Relaxed surfaces of Dy3Sc2Se7 (C2/m)

Miller indices refer to the conventional cell with roughly a = 13.0 Å, b = 3.9 Å, c = 11.9 Å, beta = 105.1°. A slab's termination, or an adsorbate's site, needn't be the most stable one. Unless it was free, the lattice is the bulk crystal's, which may come from another functional.

A (001) slab (3 Dy, 2 Sc and 7 Se atoms), relaxed in r2SCAN with the first 4 atoms held:
12
Lattice="3.8869 0 0 -1.9434 6.4746 0 0 0 25.2582" pbc="T T F"
Se 0 4.508 10.866
Se 0 1.106 12.457
Dy 1.943 3.166 12.727
Se 0 4.538 14.414
Se 1.943 4.869 7.683
Sc 0 3.31 8.559
Se 1.943 1.498 9.102
Sc 1.943 6.295 9.933
Dy 0 0.003 15.121
Se 1.943 1.805 15.943
Dy 0 3.547 16.963
Se 1.943 5.308 17.749

A (31-1) slab (12 Dy, 8 Sc and 28 Se atoms), relaxed in r2SCAN:
48
Lattice="8.7128 0 0 3.8405 11.5405 0 0 0 25.8328" pbc="T T F"
Se 5.337 2.78 7.392
Dy 2.621 2.727 8.212
Se 8.952 0.883 8.292
Se 8.797 4.374 8.303
Dy 6.202 0.405 8.605
Sc 6.116 4.994 8.618
Se 3.487 5.664 8.553
Se 7.309 11.376 8.666
Se 7.06 7.547 8.967
Sc 9.739 6.746 9.098
Se 10.91 9.27 9.194
Dy 5.019 9.83 9.444
Dy 8.552 2.634 10.675
Se 2.65 2.942 10.891
Se 6.223 4.496 11.175
Se 6.275 1.001 11.283
Sc 3.589 5.39 11.265
Dy 3.549 0.39 11.456
Se 9.821 6.325 11.598
Sc 7.198 7.043 11.669
Se 4.63 11.39 11.689
Se 4.581 7.86 11.819
Dy 11.013 9.704 12.133
Se 8.193 9.436 12.331
Se 8.781 3.159 13.502
Dy 5.961 2.891 13.7
Se 3.68 4.735 14.014
Se 3.631 1.205 14.144
Sc 9.776 5.552 14.164
Se 7.153 6.271 14.235
Dy 0.872 0.665 14.377
Se 6.858 0.054 14.549
Sc 4.672 7.206 14.567
Se 10.751 8.099 14.658
Se 5.611 9.653 14.942
Dy 8.422 9.961 15.158
Dy 3.242 2.766 16.389
Se 6.064 3.325 16.639
Sc 7.235 5.849 16.735
Se 9.914 5.048 16.866
Dy 6.931 0.65 17.228
Se 0.952 1.22 17.167
Sc 10.858 7.601 17.215
Se 4.775 6.932 17.28
Se 4.182 0.172 17.541
Se 8.177 8.221 17.529
Dy 5.64 9.868 17.621
Se 11.637 9.815 18.441

A (20-3) slab (18 Dy, 12 Sc and 42 Se atoms), relaxed in r2SCAN:
72
Lattice="7.7738 0 0 1.9434 20.0089 0 0 0 26.513" pbc="T T F"
Se 5.831 2.599 7.92
Se 1.921 18.775 8.035
Se 5.853 18.775 8.036
Se 7.773 15.187 8.534
Se 3.888 15.215 8.573
Se 3.885 11.396 8.758
Se 7.775 11.393 8.759
Se 3.929 7.345 9.101
Se 7.731 7.344 9.103
Sc 4.113 1.073 9.272
Sc 7.548 1.073 9.272
Dy 1.943 9.448 9.364
Dy 5.831 9.46 9.392
Sc 7.774 17.627 9.465
Sc 3.887 17.713 9.47
Dy 5.83 5.07 9.598
Dy 1.949 13.492 9.615
Dy 5.824 13.488 9.617
Dy 1.944 5.661 10.11
Se 3.71 3.534 10.538
Se 7.952 3.535 10.537
Se 1.944 0.183 10.779
Se 5.831 0.105 10.961
Se 1.944 17.068 11.499
Se 5.83 17.07 11.499
Se 3.885 13.441 11.863
Se 7.775 13.448 11.859
Se 1.943 9.93 12.056
Se 5.83 9.914 12.078
Se 5.83 6.149 12.53
Se 1.944 6.218 12.788
Dy 1.976 19.837 12.939
Dy 5.798 19.838 12.94
Sc 3.888 15.954 13.047
Sc 7.772 15.963 13.06
Dy 3.951 4.12 13.257
Dy 7.71 4.121 13.256
Sc 1.942 12.296 13.466
Sc 5.832 12.287 13.453
Dy 3.854 8.413 13.574
Dy 7.806 8.412 13.573
Se 1.943 2.023 13.725
Se 5.83 2.092 13.983
Se 7.774 18.336 14.435
Se 3.887 18.32 14.457
Se 1.945 14.809 14.65
Se 5.829 14.801 14.654
Se 3.886 11.182 15.014
Se 7.774 11.18 15.014
Se 5.83 8.136 15.552
Se 1.943 8.058 15.734
Se 3.709 4.706 15.976
Se 7.951 4.706 15.975
Dy 1.943 2.58 16.403
Dy 5.83 3.171 16.915
Dy 3.881 14.758 16.898
Dy 7.78 14.761 16.896
Sc 1.944 10.537 17.043
Sc 5.83 10.623 17.048
Dy 3.888 18.802 17.149
Dy 7.773 18.79 17.121
Sc 4.112 7.167 17.241
Sc 7.548 7.168 17.241
Se 3.929 0.896 17.41
Se 7.731 0.896 17.412
Se 1.945 16.854 17.755
Se 5.829 16.857 17.754
Se 1.943 13.035 17.94
Se 5.831 13.063 17.979
Se 3.909 9.474 18.478
Se 7.751 9.474 18.477
Se 5.83 5.642 18.593
